Relaxed surfaces of GeTa2O6 (C2/c)

Miller indices refer to the conventional cell with roughly a = 16.4 Å, b = 4.8 Å, c = 5.5 Å, beta = 91.0°. A slab's termination, or an adsorbate's site, needn't be the most stable one. Unless it was free, the lattice is the bulk crystal's, which may come from another functional.

A (010) slab (10 Ge, 60 O and 20 Ta atoms), relaxed in r2SCAN+rVV10:
90
Lattice="5.4997 0 0 -0.0618 16.788 0 0 0 28.8657" pbc="T T F"
Ge 4.125 0 7.415
O 3.688 1.325 8.556
O 2.468 3.976 8.583
O 0.194 5.683 8.594
O 2.494 11.105 8.594
O 0.22 12.812 8.583
O 4.5 15.463 8.556
Ta 1.62 5.439 9.559
Ge 4.094 8.394 9.617
Ta 1.068 11.349 9.559
Ta 3.522 2.83 9.707
Ta 4.666 13.958 9.707
O 2.196 7.226 10.043
O 0.492 9.562 10.043
O 5.235 2.535 10.491
O 2.953 14.253 10.491
O 3.636 4.688 10.627
O 4.551 12.1 10.627
O 2.358 2.258 11.009
O 4.891 7.273 11.016
O 3.297 9.515 11.016
O 0.33 14.53 11.009
O 0.843 4.789 11.198
O 1.845 11.999 11.198
Ge 1.344 8.394 11.339
Ta 4.557 5.678 11.957
Ta 3.631 11.11 11.957
Ta 0.806 2.837 12.07
Ta 1.882 13.951 12.07
Ge 4.125 0 12.298
O 0.534 1.142 12.827
O 2.154 15.646 12.827
O 4.691 3.658 12.942
O 3.497 13.13 12.942
O 3.061 6.098 12.997
O 5.127 10.69 12.997
O 1.934 3.67 13.515
O 0.304 6.065 13.459
O 2.384 10.723 13.459
O 0.754 13.118 13.515
O 3.294 1.145 13.584
O 4.893 15.643 13.584
Ge 1.375 0 14.146
Ta 1.822 5.593 14.414
Ta 0.866 11.195 14.414
Ta 3.647 2.801 14.452
Ta 4.541 13.987 14.452
Ge 4.094 8.394 14.719
O 2.175 7.249 15.281
O 0.514 9.539 15.281
O 5.165 2.329 15.407
O 3.534 4.724 15.351
O 4.653 12.064 15.351
O 3.023 14.459 15.407
O 2.408 2.296 15.868
O 0.778 4.736 15.924
O 1.91 12.052 15.924
O 0.281 14.492 15.868
O 4.935 7.252 16.038
O 3.253 9.536 16.038
Ge 1.344 8.394 16.567
Ta 4.662 5.557 16.796
Ta 3.525 11.231 16.796
Ta 0.912 2.716 16.908
Ta 1.776 14.072 16.908
Ge 4.125 0 17.527
O 4.626 3.605 17.668
O 3.562 13.183 17.668
O 0.578 1.121 17.849
O 2.11 15.667 17.849
O 3.111 6.136 17.857
O 5.077 10.652 17.857
O 1.833 3.706 18.239
O 0.856 13.082 18.239
O 0.234 5.859 18.374
O 2.454 10.929 18.374
O 3.273 1.168 18.822
O 4.915 15.62 18.822
Ge 1.375 0 19.248
Ta 1.947 5.564 19.158
Ta 0.741 11.224 19.158
Ta 3.849 2.955 19.307
Ta 4.339 13.833 19.307
O 5.275 2.711 20.272
O 3.001 4.418 20.283
O 1.781 7.069 20.31
O 0.907 9.719 20.31
O 5.187 12.37 20.283
O 2.913 14.077 20.272
Ge 1.344 8.394 21.45

A (101) slab (12 Ge, 72 O and 24 Ta atoms), relaxed in r2SCAN+rVV10:
108
Lattice="4.8493 0 0 0 17.6852 0 0 0 34.0129" pbc="T T F"
O 1.498 6.825 6.839
O 4.26 5.284 8.304
Ta 0.994 6.351 8.404
O 1.756 4.398 8.74
O 0.014 7.884 9.213
Ta 3.245 4.621 9.738
O 2.505 6.618 9.714
O 4.149 0.113 9.847
Ge 0.428 1.65 9.907
O 4.006 2.902 10.055
O 2.583 9.373 10.201
Ta 3.641 7.916 10.631
Ge 1.182 10.433 10.768
O 4.634 6.025 11.206
O 2.441 15.369 11.22
Ta 3.534 16.865 11.323
O 0.091 13.795 11.378
O 2.262 4.613 11.484
O 0.079 8.99 11.773
O 2.497 0.414 12.157
O 2.236 7.466 12.216
O 0.239 16.515 12.33
Ta 1.204 5.718 12.488
Ta 1.121 14.593 12.521
O 2.038 10.441 12.612
O 0.225 1.588 12.725
Ge 3.354 11.76 13.238
Ge 3.855 2.926 13.337
Ta 1.244 8.851 13.441
O 2.054 13.152 13.456
O 0.373 4.3 13.551
Ta 1.167 0.245 13.655
O 0.204 7.154 13.853
O 2.555 5.656 14.04
O 2.245 16.146 13.992
O 4.709 14.641 14.08
O 0.15 9.818 14.63
O 2.686 8.51 14.711
O 2.22 1.15 14.87
O 4.567 17.419 14.875
O 2.855 11.363 15.13
Ta 3.629 6.622 15.163
O 4.447 2.526 15.267
Ta 3.606 15.553 15.27
Ge 0.985 3.957 15.502
Ge 1.481 12.787 15.475
O 4.575 5.265 16.014
O 2.703 14.1 16.026
Ta 3.654 9.864 16.084
Ta 3.659 1.083 16.25
O 2.225 6.648 16.549
O 4.547 8.047 16.553
O 0.16 15.551 16.712
O 2.705 16.928 16.703
O 2.145 9.405 17.31
O 4.689 10.782 17.301
O 0.302 0.601 17.46
O 2.624 1.999 17.464
Ta 1.19 7.565 17.763
Ta 1.196 16.468 17.929
O 0.274 3.383 17.999
O 2.146 12.233 17.987
Ge 3.864 4.691 18.511
Ge 3.369 13.546 18.538
O 0.402 6.122 18.746
Ta 1.244 10.78 18.743
Ta 1.22 2.025 18.85
O 1.994 14.97 18.883
O 2.63 7.497 19.142
O 0.282 8.914 19.138
O 2.163 0.137 19.301
O 4.699 16.515 19.382
O 0.14 11.692 19.933
O 2.295 2.992 19.973
O 2.604 10.187 20.021
O 4.646 1.494 20.159
Ta 3.683 8.403 20.358
O 4.476 4.348 20.462
O 2.796 13.181 20.557
Ta 3.605 17.482 20.572
Ge 0.995 5.721 20.676
Ge 1.496 14.573 20.775
O 4.624 7.059 21.288
O 2.811 15.892 21.401
Ta 3.645 2.93 21.524
Ta 3.728 11.74 21.492
O 4.61 9.818 21.683
O 2.613 1.182 21.797
O 2.352 8.233 21.856
O 4.77 17.342 22.24
O 2.587 4.034 22.529
O 4.758 12.538 22.634
Ta 1.316 9.468 22.69
O 0.216 2.623 22.807
O 2.409 10.964 22.793
Ge 3.667 15.9 23.245
Ta 1.208 0.731 23.382
O 2.266 16.96 23.812
O 0.843 5.745 23.958
Ge 4.422 6.997 24.106
O 0.7 8.535 24.165
O 2.344 2.029 24.299
Ta 1.605 4.027 24.275
O 4.835 0.763 24.8
O 3.094 4.249 25.273
Ta 3.855 2.297 25.608
O 0.589 3.363 25.709
O 3.351 1.823 27.174
